Relaxed structures: Fd-3m C(111) on R-3m CuGaO2(01-12)

10 cells of C(111) on 3 of CuGaO2(01-12), with [2-31] along [20-2-1]; the film is strained by +0.3% and −3.6% in the plane and +0.2% along its normal. The learned potential PET-MAD placed the film on the substrate, for up to three pairs of terminations. DFT then relaxed up to 6 Å on each side of the interface, with the rest of the substrate held and the rest of the film rigid, and the same atoms of each slab alone.

The strained slab of Fd-3m C(111) alone (C140H10), relaxed in r2SCAN+rVV10:
150
Lattice="2.96 5.9763 0 -5.92 5.9763 0 0 0 28" pbc="T T F"
C -1.275 2.568 7.129
C -4.825 7.943 7.147
C 0.504 4.357 7.171
C -1.867 4.954 7.168
C -4.238 5.555 7.158
C 2.273 6.154 7.17
C -0.09 6.75 7.174
C -2.454 7.346 7.167
C -0.684 9.144 7.15
C -3.05 9.74 7.167
C -0.281 1.564 7.407
C 1.495 3.35 7.433
C -0.873 3.947 7.413
C -3.242 4.55 7.421
C -3.831 6.939 7.426
C 0.311 8.14 7.408
C -2.058 8.734 7.432
C -2.651 11.126 7.435
C 0.901 5.744 7.46
C -1.464 6.339 7.46
C -0.261 1.529 9.126
C 1.517 3.323 9.131
C -0.851 3.925 9.128
C -3.223 4.518 9.129
C 0.922 5.714 9.137
C -1.447 6.311 9.135
C -3.813 6.907 9.129
C 0.329 8.101 9.125
C -2.036 8.697 9.131
C -2.63 11.089 9.134
C 0.139 2.921 9.605
C -2.23 3.517 9.604
C 1.913 4.712 9.615
C -0.455 5.312 9.616
C -2.824 5.905 9.613
C -5.193 6.504 9.609
C 1.322 7.102 9.61
C -1.045 7.697 9.613
C -3.413 8.296 9.61
C -1.639 10.087 9.611
C 0.14 2.914 11.17
C -2.228 3.512 11.17
C 1.916 4.707 11.17
C -0.452 5.304 11.17
C -2.82 5.902 11.17
C -5.188 6.5 11.17
C 1.324 7.097 11.17
C -1.044 7.695 11.17
C -3.412 8.293 11.17
C -1.636 10.085 11.17
C -1.239 2.513 11.687
C 0.537 4.306 11.687
C -1.831 4.904 11.687
C -4.199 5.501 11.687
C 2.313 6.099 11.687
C -0.055 6.697 11.687
C -2.423 7.294 11.687
C -4.791 7.892 11.687
C -0.647 9.087 11.687
C -3.015 9.685 11.687
C -1.241 2.516 13.23
C 0.535 4.309 13.23
C -1.833 4.906 13.23
C -4.201 5.504 13.23
C 2.311 6.101 13.23
C -0.057 6.699 13.23
C -2.425 7.297 13.23
C -4.793 7.894 13.23
C -0.649 9.089 13.23
C -3.017 9.687 13.23
C -0.252 1.517 13.746
C 1.524 3.31 13.746
C -0.844 3.908 13.746
C -3.212 4.505 13.746
C 0.932 5.7 13.746
C -1.436 6.298 13.746
C -3.804 6.896 13.746
C 0.34 8.091 13.746
C -2.028 8.689 13.746
C -2.62 11.079 13.746
C -0.254 1.52 15.29
C 1.522 3.312 15.29
C -0.846 3.91 15.29
C -3.214 4.508 15.29
C 0.93 5.703 15.29
C -1.438 6.301 15.29
C -3.806 6.898 15.29
C 0.338 8.093 15.29
C -2.03 8.691 15.29
C -2.622 11.082 15.29
C 0.142 2.912 15.806
C -2.226 3.509 15.806
C 1.918 4.705 15.806
C -0.45 5.302 15.806
C -2.818 5.9 15.806
C -5.186 6.497 15.806
C 1.326 7.095 15.806
C -1.042 7.693 15.806
C -3.41 8.29 15.806
C -1.634 10.083 15.806
C 0.146 2.907 17.344
C -2.222 3.504 17.344
C 1.922 4.7 17.344
C -0.446 5.297 17.344
C -2.814 5.895 17.344
C -5.182 6.493 17.344
C 1.33 7.09 17.344
C -1.038 7.688 17.344
C -3.406 8.285 17.344
C -1.63 10.078 17.344
C -1.232 2.504 17.859
C 0.544 4.297 17.859
C -1.824 4.895 17.859
C -4.192 5.492 17.859
C 2.319 6.09 17.859
C -0.048 6.687 17.859
C -2.416 7.285 17.859
C -4.784 7.883 17.859
C -0.64 9.078 17.859
C -3.008 9.676 17.859
C -1.229 2.501 19.402
C 0.547 4.293 19.402
C -1.821 4.891 19.402
C -4.189 5.489 19.402
C 2.323 6.086 19.402
C -0.045 6.684 19.402
C -2.413 7.282 19.402
C -4.781 7.879 19.402
C -0.637 9.074 19.402
C -3.005 9.672 19.402
C -0.239 1.499 19.889
C 1.537 3.291 19.889
C -0.831 3.889 19.889
C -3.199 4.487 19.889
C 0.945 5.682 19.889
C -1.423 6.28 19.889
C -3.791 6.877 19.889
C 0.353 8.073 19.889
C -2.015 8.67 19.889
C -2.607 11.061 19.889
H -0.235 1.496 20.99
H 1.541 3.289 20.99
H -0.827 3.887 20.99
H -3.195 4.484 20.99
H 0.949 5.68 20.99
H -1.419 6.277 20.99
H -3.787 6.875 20.99
H 0.357 8.07 20.99
H -2.011 8.668 20.99
H -2.603 11.058 20.99
